Relaxed surfaces of TcTi15Pb8O39N (Cm)

Miller indices refer to the conventional cell with roughly a = 10.2 Å, b = 15.0 Å, c = 11.6 Å, beta = 90.0°. A slab's termination, or an adsorbate's site, needn't be the most stable one. Unless it was free, the lattice is the bulk crystal's, which may come from another functional.

A (100) slab (3 N, 117 O, 24 Pb, 3 Tc and 45 Ti atoms), relaxed in r2SCAN with the first 88 atoms held:
192
Lattice="11.5985 0 0 0 15.0331 0 0 0 31.0718" pbc="T T F"
Pb 8.721 0 12.384
Pb 8.691 3.745 12.393
Pb 8.715 7.517 12.403
Pb 8.691 11.288 12.393
O 1.331 0 12.704
N 4.679 0 12.684
O 1.318 3.705 12.721
O 4.438 3.728 12.703
O 1.336 7.517 12.735
O 4.463 7.517 12.732
O 1.318 11.328 12.721
O 4.438 11.305 12.703
O 10.259 1.841 13.33
O 7.145 1.882 13.336
O 7.132 5.582 13.293
O 10.273 5.643 13.302
O 10.273 9.39 13.302
O 7.132 9.451 13.293
O 7.145 13.151 13.336
O 10.259 13.193 13.33
Pb 2.807 1.946 13.653
Pb 2.919 5.663 13.652
Pb 2.919 9.37 13.652
Pb 2.807 13.087 13.653
Ti 6.904 1.875 15.024
Ti 10.491 1.87 15.017
Ti 6.898 5.614 14.978
Ti 10.492 5.638 14.992
Ti 6.898 9.419 14.978
Ti 10.492 9.395 14.992
Ti 6.904 13.158 15.024
Ti 10.491 13.163 15.017
O 2.896 0 15.409
O 2.878 3.727 15.375
O 4.919 5.598 15.399
O 2.889 7.517 15.379
O 4.919 9.436 15.399
O 2.878 11.306 15.375
O 0.863 1.876 15.484
O 4.938 1.875 15.499
O 0.855 5.629 15.476
O 6.733 7.517 15.497
O 0.855 9.404 15.476
O 0.863 13.157 15.484
O 4.938 13.158 15.499
O 6.656 0 15.595
O 10.736 0 15.621
O 6.667 3.749 15.608
O 10.736 3.752 15.57
O 10.729 7.517 15.567
O 6.667 11.284 15.608
O 10.736 11.281 15.57
O 8.701 1.869 15.697
O 8.699 5.614 15.661
O 8.699 9.419 15.661
O 8.701 13.164 15.697
Ti 1.114 7.517 16.047
Ti 1.106 0 16.08
Ti 4.687 0 16.069
Ti 1.086 3.771 16.061
Ti 4.689 3.751 16.054
Tc 4.777 7.517 16.102
Ti 1.086 11.262 16.061
Ti 4.689 11.283 16.054
Pb 8.714 0 17.438
Pb 8.69 3.771 17.427
Pb 8.72 7.517 17.418
Pb 8.69 11.262 17.427
O 4.437 3.789 17.737
O 1.33 7.517 17.739
N 4.678 7.517 17.718
O 4.437 11.244 17.737
O 1.334 0 17.769
O 4.462 0 17.766
O 1.317 3.811 17.755
O 1.317 11.222 17.755
O 7.131 1.934 18.327
O 10.271 1.873 18.336
O 7.131 13.099 18.327
O 10.271 13.16 18.336
O 7.144 5.634 18.37
O 10.258 5.676 18.364
O 7.144 9.399 18.37
O 10.258 9.357 18.364
Pb 2.917 1.854 18.686
Pb 2.806 5.571 18.688
Pb 2.806 9.462 18.688
Pb 2.917 13.179 18.686
Pb 8.799 0 7.524
Pb 8.647 3.785 7.507
Pb 8.775 7.517 7.515
Pb 8.647 11.248 7.507
O 10.127 1.747 8.244
O 7.289 2.073 8.248
O 7.289 12.96 8.248
O 10.127 13.286 8.244
O 7.288 5.519 8.278
O 10.123 5.789 8.282
O 10.123 9.245 8.282
O 7.288 9.514 8.278
Ti 6.909 1.936 9.983
Ti 10.488 1.856 9.995
Ti 6.91 5.627 10.021
Ti 10.481 5.658 10.028
Ti 6.91 9.406 10.021
Ti 10.481 9.375 10.028
Ti 6.909 13.097 9.983
Ti 10.488 13.178 9.995
O 6.739 0 10.323
O 5.025 1.921 10.423
O 2.869 3.782 10.414
O 10.664 3.761 10.368
O 2.896 7.517 10.439
O 6.714 7.517 10.397
O 2.869 11.251 10.414
O 10.664 11.272 10.368
O 5.025 13.112 10.423
O 2.924 0 10.474
O 10.659 0 10.502
O 0.745 1.887 10.48
O 6.719 3.77 10.543
O 0.739 5.641 10.536
O 5.04 5.642 10.513
O 0.739 9.392 10.536
O 5.04 9.392 10.513
O 6.719 11.263 10.543
O 0.745 13.146 10.48
O 10.666 7.517 10.565
O 8.693 1.885 10.68
O 8.693 5.645 10.71
O 8.693 9.388 10.71
O 8.693 13.148 10.68
Ti 1.206 0 10.995
Ti 1.148 3.75 11.004
Ti 4.608 3.767 11.004
Ti 1.155 7.517 11.038
Ti 4.625 7.517 11.015
Ti 1.148 11.283 11.004
Ti 4.608 11.266 11.004
Tc 4.772 0 11.06
Ti 6.959 1.899 20.031
Ti 10.425 1.875 20.043
Ti 6.959 13.134 20.031
Ti 10.425 13.158 20.043
Ti 6.964 5.638 20.073
Ti 10.42 5.651 20.068
Ti 6.964 9.395 20.073
Ti 10.42 9.382 20.068
O 2.863 0 20.374
O 2.87 3.775 20.365
O 2.894 7.517 20.375
O 2.87 11.258 20.365
O 6.566 0 20.514
O 10.841 0 20.537
O 4.874 1.901 20.537
O 10.831 3.767 20.545
O 10.831 11.266 20.545
O 4.874 13.132 20.537
O 0.901 1.89 20.635
O 8.694 1.88 20.625
O 6.552 3.765 20.575
O 0.917 5.642 20.591
O 4.872 5.636 20.624
O 6.54 7.517 20.56
O 10.84 7.517 20.596
O 0.917 9.392 20.591
O 4.872 9.397 20.624
O 6.552 11.268 20.575
O 0.901 13.143 20.635
O 8.694 13.153 20.625
O 8.694 5.647 20.672
O 8.694 9.386 20.672
Ti 4.677 3.753 21.047
Ti 4.678 7.517 21.047
Ti 4.677 11.28 21.047
Ti 1.11 0 21.061
Ti 1.082 3.753 21.053
Ti 1.112 7.517 21.058
Ti 1.082 11.28 21.053
Tc 4.7 0 21.187
O 1.505 0 22.808
N 4.548 0 22.83
O 4.273 3.748 22.789
O 1.445 3.757 22.814
O 1.496 7.517 22.805
O 4.31 7.517 22.808
O 1.445 11.276 22.814
O 4.273 11.285 22.789
Pb 2.777 1.99 23.538
Pb 2.923 5.673 23.531
Pb 2.923 9.36 23.531
Pb 2.777 13.043 23.538

A (010) slab (2 N, 78 O, 16 Pb, 2 Tc and 30 Ti atoms), relaxed in r2SCAN with the first 80 atoms held:
128
Lattice="10.0684 0 0 -0.0027 11.5985 0 0 0 33.5033" pbc="T T F"
Ti 3.034 1.115 12.993
Ti 8.101 1.107 12.993
O 4.725 1.331 12.993
O 9.79 1.336 12.993
O 2.365 2.89 12.993
O 7.429 2.896 12.993
O 9.786 4.463 12.993
N 4.704 4.679 12.993
Ti 8.089 4.687 12.993
Tc 3.088 4.778 12.993
O 2.482 6.734 12.993
O 7.614 6.657 12.993
Pb 4.403 8.721 12.993
Pb 9.457 8.715 12.993
O 2.551 10.729 12.993
O 7.639 10.736 12.993
Pb 0.638 2.919 14.847
O 5.348 10.259 14.834
O 2.462 0.856 14.881
O 7.504 0.863 14.87
Pb 5.674 2.808 14.939
O 2.385 4.919 14.912
O 7.519 4.938 14.869
Ti 1.963 6.898 14.896
Ti 7.044 6.905 14.868
O 0.278 7.132 14.928
O 5.356 7.145 14.876
O 2.646 8.7 14.896
O 7.717 8.702 14.862
O 0.287 10.273 14.867
Ti 1.976 10.493 14.872
Ti 7.036 10.492 14.864
Ti 3.048 1.087 16.739
O 4.742 1.318 16.699
O 7.395 2.878 16.72
O 4.723 4.438 16.721
Ti 8.074 4.69 16.744
O 7.628 6.667 16.742
Pb 4.412 8.691 16.739
O 7.589 10.736 16.745
Ti 8.082 1.087 16.765
O 9.776 1.318 16.805
O 2.361 2.878 16.783
O 9.758 4.438 16.782
Ti 3.039 4.69 16.759
O 2.594 6.667 16.761
Pb 9.446 8.691 16.764
O 2.554 10.736 16.758
O 2.47 0.863 18.633
O 7.496 0.856 18.622
Pb 0.64 2.808 18.564
O 2.484 4.938 18.635
O 7.419 4.919 18.591
Ti 2.009 6.905 18.635
Ti 6.997 6.898 18.608
O 0.321 7.145 18.628
O 5.312 7.132 18.576
O 2.682 8.702 18.641
O 7.68 8.7 18.608
O 5.321 10.273 18.637
Ti 2.002 10.492 18.64
Ti 7.01 10.493 18.631
Pb 5.672 2.919 18.656
O 0.314 10.259 18.669
Ti 3.067 1.107 20.51
Ti 8.068 1.115 20.51
O 4.756 1.336 20.51
O 9.759 1.331 20.51
O 2.395 2.896 20.51
O 7.4 2.89 20.51
O 4.752 4.463 20.51
Ti 3.055 4.687 20.51
N 9.738 4.679 20.51
Tc 8.122 4.778 20.51
O 2.58 6.657 20.51
O 7.517 6.734 20.51
Pb 4.423 8.715 20.51
Pb 9.438 8.721 20.51
O 2.605 10.736 20.51
O 7.585 10.729 20.51
O 7.965 8.703 7.184
O 7.909 0.51 7.5
O 7.785 5.296 7.478
Ti 7.279 7.07 7.74
Ti 7.344 10.35 7.765
O 5.574 7.251 7.943
O 5.635 10.219 7.982
Pb 4.378 8.742 9.099
Ti 8.219 1.104 9.208
Ti 8.138 4.715 9.181
O 7.499 2.89 9.29
O 9.839 4.527 9.444
O 9.904 1.378 9.532
O 7.843 6.731 9.495
O 7.921 10.678 9.522
Pb 0.735 3.011 10.677
O 5.301 7.235 10.984
O 5.321 10.171 10.989
Pb 5.971 2.839 11.066
O 7.378 0.909 11.152
O 7.364 4.892 11.155
Ti 6.985 6.941 11.156
Ti 7.01 10.449 11.157
O 7.649 8.695 11.382
O 2.615 8.695 22.122
O 2.33 4.892 22.349
Ti 1.951 6.941 22.347
Ti 1.976 10.449 22.346
O 2.344 0.909 22.351
Pb 0.937 2.839 22.437
O 0.266 7.235 22.519
O 0.287 10.171 22.515
Pb 5.769 3.011 22.826
O 4.869 1.378 23.971
O 2.809 6.731 24.009
O 2.887 10.678 23.981
O 4.805 4.527 24.059
O 2.464 2.89 24.213
Ti 3.185 1.104 24.295
Ti 3.103 4.715 24.322
Pb 9.412 8.742 24.405
O 0.6 10.219 25.522
O 0.539 7.251 25.56
Ti 2.309 10.35 25.738
Ti 2.245 7.07 25.764
O 2.874 0.51 26.003
O 2.751 5.296 26.026
O 2.931 8.703 26.319

A (100) slab (3 N, 117 O, 24 Pb, 3 Tc and 45 Ti atoms), relaxed in r2SCAN with the first 88 atoms held:
192
Lattice="11.5985 0 0 0 15.0331 0 0 0 31.0718" pbc="T T F"
Pb 8.714 0 12.403
Pb 8.69 3.771 12.393
Pb 8.72 7.517 12.384
Pb 8.69 11.262 12.393
O 1.334 0 12.735
O 4.462 0 12.732
O 1.317 3.811 12.721
O 4.437 3.789 12.703
O 1.33 7.517 12.704
N 4.678 7.517 12.684
O 1.317 11.222 12.721
O 4.437 11.244 12.703
O 7.131 1.934 13.293
O 10.271 1.873 13.302
O 7.144 5.634 13.336
O 10.258 5.676 13.33
O 7.144 9.399 13.336
O 10.258 9.357 13.33
O 7.131 13.099 13.293
O 10.271 13.16 13.302
Pb 2.917 1.854 13.652
Pb 2.806 5.571 13.653
Pb 2.806 9.462 13.653
Pb 2.917 13.179 13.652
Ti 6.897 1.902 14.978
Ti 10.491 1.878 14.992
Ti 6.903 5.642 15.024
Ti 10.49 5.646 15.017
Ti 6.903 9.391 15.024
Ti 10.49 9.387 15.017
Ti 6.897 13.131 14.978
Ti 10.491 13.155 14.992
O 2.888 0 15.379
O 4.918 1.919 15.399
O 2.877 3.79 15.375
O 2.894 7.517 15.409
O 2.877 11.243 15.375
O 4.918 13.114 15.399
O 6.732 0 15.497
O 0.854 1.888 15.476
O 0.861 5.64 15.484
O 4.937 5.641 15.499
O 0.861 9.393 15.484
O 4.937 9.392 15.499
O 0.854 13.145 15.476
O 10.728 0 15.567
O 6.666 3.768 15.608
O 10.735 3.765 15.57
O 6.655 7.517 15.595
O 10.734 7.517 15.621
O 6.666 11.265 15.608
O 10.735 11.269 15.57
O 8.698 1.902 15.661
O 8.7 5.648 15.697
O 8.7 9.385 15.697
O 8.698 13.131 15.661
Ti 1.113 0 16.047
Tc 4.776 0 16.102
Ti 1.085 3.745 16.061
Ti 4.688 3.766 16.054
Ti 1.105 7.517 16.08
Ti 4.685 7.517 16.069
Ti 1.085 11.288 16.061
Ti 4.688 11.267 16.054
Pb 8.718 0 17.418
Pb 8.689 3.745 17.427
Pb 8.713 7.517 17.438
Pb 8.689 11.288 17.427
O 1.329 0 17.739
N 4.677 0 17.718
O 4.436 3.728 17.737
O 4.436 11.305 17.737
O 1.315 3.705 17.755
O 1.333 7.517 17.769
O 4.461 7.517 17.766
O 1.315 11.328 17.755
O 7.13 5.582 18.327
O 10.27 5.643 18.336
O 10.27 9.39 18.336
O 7.13 9.451 18.327
O 10.257 1.841 18.364
O 7.142 1.882 18.37
O 7.142 13.151 18.37
O 10.257 13.193 18.364
Pb 2.805 1.946 18.688
Pb 2.916 5.663 18.686
Pb 2.916 9.37 18.686
Pb 2.805 13.087 18.688
Pb 8.735 3.795 7.304
Pb 8.735 11.238 7.304
Pb 8.684 0 7.669
O 7.185 5.22 8.219
O 10.248 5.27 8.234
O 7.185 9.813 8.219
O 10.248 9.763 8.234
O 7.252 1.981 8.302
O 10.156 1.992 8.302
O 10.156 13.041 8.302
O 7.252 13.052 8.302
Pb 2.889 5.537 8.916
Pb 2.889 9.496 8.916
Ti 6.935 5.578 9.875
Ti 10.467 5.591 9.902
Ti 10.467 9.442 9.902
Ti 6.935 9.455 9.875
Ti 6.92 1.892 10.015
Ti 10.478 1.893 10.016
Ti 6.92 13.141 10.015
Ti 10.478 13.14 10.016
O 4.889 5.614 10.232
O 2.887 7.517 10.212
O 4.889 9.419 10.232
O 2.886 3.837 10.321
O 0.907 5.645 10.318
O 6.667 7.517 10.284
O 0.907 9.388 10.318
O 2.886 11.196 10.321
O 2.897 0 10.43
O 6.675 0 10.423
O 10.716 0 10.428
O 10.762 7.517 10.416
O 0.795 1.892 10.544
O 4.996 1.89 10.527
O 0.795 13.141 10.544
O 4.996 13.143 10.527
O 6.658 3.784 10.609
O 10.742 3.79 10.592
O 8.7 5.642 10.56
O 8.7 9.391 10.56
O 6.658 11.249 10.609
O 10.742 11.243 10.592
O 8.7 1.902 10.685
O 8.7 13.131 10.685
Ti 1.165 0 11.037
Ti 4.628 0 11.027
Ti 1.086 3.706 11.046
Ti 4.699 3.702 11.038
Ti 1.047 7.517 11.024
Ti 1.086 11.327 11.046
Ti 4.699 11.331 11.038
Tc 4.783 7.517 11.064
Ti 6.986 5.618 20.04
Ti 10.446 5.664 20.049
Ti 6.986 9.415 20.04
Ti 10.446 9.369 20.049
Ti 6.893 1.929 20.073
Ti 10.493 1.918 20.06
Ti 6.893 13.104 20.073
Ti 10.493 13.115 20.06
O 2.885 3.742 20.328
O 2.917 7.517 20.299
O 2.885 11.291 20.328
O 2.9 0 20.432
O 4.892 5.65 20.4
O 4.892 9.383 20.4
O 0.84 1.91 20.502
O 10.786 3.782 20.537
O 0.919 5.656 20.453
O 6.623 7.517 20.531
O 0.919 9.378 20.453
O 10.786 11.251 20.537
O 0.84 13.123 20.502
O 4.966 1.915 20.583
O 6.597 3.784 20.581
O 8.708 5.659 20.625
O 10.824 7.517 20.608
O 8.708 9.375 20.625
O 6.597 11.249 20.581
O 4.966 13.118 20.583
O 6.716 0 20.684
O 10.673 0 20.693
O 8.694 1.826 20.769
O 8.694 13.207 20.769
Ti 1.088 3.797 21.04
Tc 4.727 7.517 21.037
Ti 1.088 11.236 21.04
Ti 4.662 3.784 21.068
Ti 1.125 7.517 21.051
Ti 4.662 11.249 21.068
Ti 1.113 0 21.169
Ti 4.683 0 21.2
Pb 8.69 0 22.147
O 1.298 4.046 22.737
O 4.342 4.148 22.72
O 1.569 7.517 22.731
N 4.55 7.517 22.654
O 4.342 10.885 22.72
O 1.298 10.987 22.737
O 1.094 0 22.794
O 4.697 0 22.826
Pb 2.742 5.35 23.736
Pb 2.742 9.683 23.736

A (110) slab (2 N, 78 O, 16 Pb, 2 Tc and 30 Ti atoms), relaxed in r2SCAN with the first 81 atoms held:
128
Lattice="9.0466 0 0 -0.0015 11.5985 0 0 0 34.0748" pbc="T T F"
Pb 9.032 8.692 11.819
Pb 2.183 2.809 11.865
O 0.203 1.319 12.069
O 0.174 4.439 12.067
O 4.777 2.897 12.241
O 4.88 6.658 12.395
O 4.894 10.737 12.417
Ti 5.15 1.108 12.799
Ti 5.144 4.688 12.789
Ti 3.004 6.906 12.964
Ti 3.004 10.493 12.956
O 3.259 0.864 13.347
O 3.268 4.939 13.359
O 3.384 8.703 13.52
O 8.007 7.133 13.589
O 7.961 10.274 13.631
Pb 8.14 2.92 13.932
Pb 5.905 8.716 13.926
O 6.09 1.336 14.202
O 6.088 4.464 14.199
O 1.661 2.879 14.286
O 1.772 6.668 14.493
O 1.748 10.737 14.463
Ti 2.006 1.088 14.881
Ti 2.019 4.69 14.864
Ti 8.918 6.899 15.007
Ti 8.906 10.493 15.031
O 0.12 4.92 15.347
O 0.137 0.857 15.428
O 0.252 8.7 15.575
O 4.793 7.132 15.742
O 4.848 10.273 15.716
Pb 5.06 2.919 15.995
Pb 2.766 8.692 16.016
O 2.916 1.318 16.311
O 2.924 4.439 16.284
O 7.562 2.89 16.399
O 7.627 6.734 16.497
O 7.665 10.73 16.555
Ti 7.933 1.116 16.954
Tc 7.964 4.779 17
Ti 5.757 6.899 17.124
Ti 5.784 10.493 17.122
O 6.047 0.856 17.529
O 5.978 4.92 17.483
O 6.137 8.7 17.692
O 1.743 7.145 17.837
O 1.704 10.26 17.855
Pb 1.973 2.808 18.065
Pb 8.696 8.721 18.093
N 8.863 4.679 18.342
O 8.875 1.331 18.359
O 4.41 2.878 18.504
O 4.558 6.667 18.686
O 4.539 10.736 18.652
Ti 4.829 1.087 19.05
Ti 4.808 4.69 19.055
Ti 2.676 6.905 19.243
Ti 2.668 10.492 19.24
O 2.934 0.863 19.624
O 2.941 4.938 19.637
O 3.045 8.702 19.806
O 7.662 7.145 19.932
O 7.692 10.259 19.903
Pb 7.786 2.807 20.23
Pb 5.588 8.691 20.185
O 5.805 1.317 20.435
O 5.776 4.438 20.433
O 1.333 2.896 20.606
O 1.436 6.656 20.761
O 1.45 10.736 20.782
Ti 1.707 1.106 21.164
Ti 1.7 4.687 21.155
Ti 8.607 6.904 21.33
Ti 8.607 10.491 21.322
O 8.862 0.863 21.713
O 8.871 4.938 21.724
O 8.987 8.701 21.886
O 4.563 7.131 21.955
O 4.517 10.272 21.996
Pb 4.697 2.918 22.297
Pb 5.954 8.691 7.555
O 7.604 7.187 7.664
O 7.602 10.2 7.661
Ti 8.842 6.972 8.846
Ti 8.84 10.413 8.842
O 0.719 8.696 9.029
O 0.276 0.535 9.145
O 0.266 5.251 9.143
O 5.168 7.239 9.49
O 5.149 10.158 9.499
Pb 3.083 8.692 9.81
O 7.999 2.883 10.177
O 7.967 6.909 10.475
O 7.957 10.491 10.466
Ti 8.265 1.135 10.637
Ti 8.258 4.635 10.632
Ti 6.088 6.933 10.92
Ti 6.083 10.463 10.922
O 6.425 0.764 11.304
O 6.421 5.029 11.298
O 2.187 7.188 11.478
O 2.214 10.218 11.456
O 6.406 8.699 11.594
Pb 2.711 8.702 22.227
O 7.327 2.871 22.535
O 2.481 1.393 22.684
O 2.533 4.424 22.655
O 7.323 6.552 22.837
O 7.346 10.825 22.823
Ti 7.682 1.114 23.206
Ti 7.598 4.645 23.201
Ti 5.522 6.975 23.418
Ti 5.497 10.479 23.438
O 5.805 1.045 23.598
O 5.7 4.678 23.63
O 5.765 8.718 23.862
Pb 1.73 2.939 24.287
O 8.587 1.418 24.664
O 8.408 4.338 24.691
O 4.027 2.819 24.882
O 4.392 6.518 24.905
O 4.413 11.033 24.913
Ti 4.905 1.158 25.212
Tc 4.777 4.759 25.37
O 6.136 1.386 26.416
Pb 7.857 2.763 26.468
N 5.859 4.446 26.55

A (20-1) slab (3 N, 117 O, 24 Pb, 3 Tc and 45 Ti atoms), relaxed in r2SCAN with the first 64 atoms held:
192
Lattice="14.7085 0 0 -7.0261 12.9219 0 0 0 28.0511" pbc="T T F"
O -1.59 7.457 11.968
O 0.372 10.756 11.968
O 9.349 1.005 12.052
O 11.266 4.229 12.052
Pb 13.949 0.452 12.327
Pb 1.145 3.707 12.327
Pb 3.079 6.914 12.307
Pb 4.973 10.146 12.327
O 1.733 1.149 12.532
O 7.501 10.851 12.532
O 3.675 4.418 12.562
O 5.556 7.582 12.562
Ti 10.304 2.618 12.676
Ti -2.491 5.844 12.66
Tc -0.48 9.03 12.67
Ti 1.358 12.318 12.66
O 6.736 0.404 12.759
O 8.666 3.592 12.783
O 10.545 6.811 12.759
O -2.216 10.062 12.758
O 6.13 2.917 13.661
O 8.048 6.143 13.661
O -4.751 9.373 13.657
O -2.822 12.619 13.657
O -0.715 2.676 13.774
O 1.2 5.841 13.808
O 3.124 9.077 13.808
O 4.99 12.272 13.774
Ti 2.487 0.707 13.994
Ti 4.421 3.941 14.018
Ti 6.332 7.156 14.018
Ti 8.249 10.399 13.994
Ti 5.536 1.066 14.102
Ti 7.485 4.294 14.111
Ti 9.39 7.549 14.102
Ti -3.387 10.758 14.078
N -0.005 8.748 14.192
O 10.708 2.378 14.322
O -2.093 5.653 14.305
O 1.716 12.061 14.305
O 3.841 2.096 14.427
O 7.676 8.546 14.427
O -5.116 11.786 14.427
O 5.775 5.311 14.474
O 1.314 1.432 15.322
O 7.053 11.083 15.322
Ti -0.34 2.415 15.412
O 3.243 4.643 15.354
O 5.153 7.855 15.354
Ti 5.399 12.067 15.412
Ti 1.592 5.617 15.452
Ti 3.509 8.84 15.452
O -2.638 10.313 15.544
O 6.277 0.579 15.564
O 8.243 3.844 15.57
O 10.172 7.131 15.564
Pb 8.858 1.322 15.78
Pb 10.753 4.509 15.78
Pb -2.143 7.755 15.826
Pb -0.155 11.1 15.826
O 13.444 0.752 15.954
O 0.647 3.999 16.083
O 2.55 7.229 16.074
O 4.479 10.443 16.083
O 7.692 1.874 7.429
O 9.71 5.269 7.429
O -3.078 8.423 7.499
O -1.188 11.602 7.499
Pb 12.257 1.457 7.706
Pb 1.356 7.939 7.699
Pb -0.787 4.801 7.813
Pb 3.088 11.32 7.813
O -0.287 2.154 7.934
O 1.791 5.704 7.909
O 3.527 8.624 7.909
O 5.653 12.145 7.934
Ti 6.452 0.488 7.986
Tc 8.617 3.622 7.971
Ti 10.336 7.02 7.986
Ti -2.44 10.195 8.018
O 4.887 1.43 8.096
O 8.761 7.945 8.096
O 7 4.583 8.224
O -3.996 11.12 8.187
O 4.233 4.059 8.992
O 6.138 7.264 8.992
O 10.363 0.268 9.134
O 2.315 0.802 9.101
O 12.397 3.69 9.134
O -0.56 6.672 9.104
O 1.553 10.227 9.104
O 8.083 10.505 9.101
Ti 3.767 2.157 9.316
Ti 2.625 5.045 9.341
Ti 5.756 5.322 9.33
Ti 4.504 8.206 9.341
Ti 7.587 8.582 9.316
Ti 0.685 1.758 9.379
Ti 6.465 11.48 9.379
Ti -5.159 11.812 9.414
N 9.135 3.314 9.481
O 1.915 3.242 9.598
O 5.749 9.691 9.598
O 6.894 0.273 9.666
O 10.735 6.735 9.666
O -1.984 9.924 9.7
O 3.889 6.433 9.803
O -6.969 12.888 9.826
O 1.45 5.671 10.75
O 3.393 8.939 10.75
O 4.538 1.793 10.812
O -0.445 2.453 10.777
O 6.437 4.917 10.84
Ti -0.181 6.625 10.814
O 8.275 8.078 10.812
Ti 1.776 9.916 10.814
O 5.315 12.141 10.777
Ti 10.718 0.175 10.854
Ti 12.649 3.422 10.854
O -4.418 11.371 10.889
Pb -3.781 8.858 11.043
Pb -1.906 12.012 11.043
Pb 6.889 2.316 11.097
Pb 8.939 5.763 11.097
O 0.8 8.269 11.23
O 11.662 1.811 11.361
O -1.091 5.007 11.459
O 2.762 11.489 11.459
O -1.731 3.257 16.626
O 3.994 12.887 16.626
O 0.212 6.433 16.709
O 2.132 9.662 16.709
Pb 2.91 2.636 17.084
Pb 4.857 5.857 17.087
Pb 6.757 9.106 17.084
Pb -6.025 12.327 17.055
O 3.516 0.058 17.31
Tc 12.111 1.544 17.302
O 10.384 2.571 17.33
O 5.47 3.306 17.3
Ti -0.76 4.826 17.254
O -2.381 5.818 17.338
O 7.391 6.537 17.3
Ti 1.161 8.054 17.257
O -0.449 9.011 17.342
O 9.311 9.806 17.31
Ti 3.079 11.284 17.254
O 1.434 12.235 17.338
O 1.1 1.538 18.42
O 8.012 1.775 18.433
O 3.004 4.763 18.425
O 9.95 5.035 18.433
O 4.933 8.007 18.425
O -2.858 8.267 18.371
O 6.856 11.221 18.42
O -0.945 11.484 18.371
Ti 9.293 3.22 18.733
Ti -1.592 9.691 18.745
Ti 7.335 0.011 18.755
Ti 6.18 2.889 18.791
Ti 8.097 6.113 18.791
Ti 11.177 6.473 18.755
Ti -4.693 9.364 18.798
Ti -2.786 12.571 18.798
N 12.515 1.304 18.864
O -0.491 4.652 18.979
O 1.472 7.869 18.981
O 3.361 11.131 18.979
O 5.716 0.959 19.086
O 7.659 4.191 19.066
O 9.57 7.442 19.086
O -3.208 10.652 19.119
O 3.07 0.359 20
O 5 3.593 19.988
O 6.915 6.813 19.988
O 8.834 10.053 20
Ti 1.507 1.29 20.102
O 10.24 2.657 20.145
Ti 3.431 4.517 20.103
Ti 5.354 7.75 20.103
Ti 7.269 10.982 20.102
O -2.615 5.933 20.202
O -0.662 9.138 20.167
O 1.221 12.385 20.202
Pb -0.206 6.73 20.294
Pb 1.671 9.888 20.294
Pb 10.45 0.203 20.362
Pb 12.496 3.645 20.362
O 2.156 3.095 20.592
O 4.069 6.325 20.59
O 5.993 9.549 20.592
O -6.792 12.783 20.584
